Relaxed surfaces of Cs2W2O7 (P21/c)

Miller indices refer to the conventional cell with roughly a = 4.0 Å, b = 15.3 Å, c = 6.1 Å, beta = 90.4°. A slab's termination, or an adsorbate's site, needn't be the most stable one. Unless it was free, the lattice is the bulk crystal's, which may come from another functional.

A (010) slab (4 Cs, 14 O and 4 W atoms), relaxed in r2SCAN:
22
Lattice="4.0334 0 0 -0.0455 6.0762 0 0 0 29.3346" pbc="T T F"
Cs 2.039 5.014 8.232
O 0.016 1.192 8.315
O 0.007 3.569 9.736
W 0.253 1.722 9.975
O 2.028 1.677 10.098
O -0.044 6.073 10.847
O 1.961 4.398 11.591
W 3.736 4.355 11.708
O 3.98 2.513 11.932
O 3.971 4.841 13.39
Cs 1.947 1.105 13.49
Cs 1.924 4.143 15.844
O 3.994 1.802 15.944
O 3.957 5.551 17.403
W 3.758 1.316 17.627
O 1.984 1.36 17.744
O -0.021 3.035 18.487
O 2.005 4.715 19.236
W 0.231 4.76 19.36
O 0.03 0.531 19.599
O -0.007 4.23 21.019
Cs 2.062 1.976 21.102
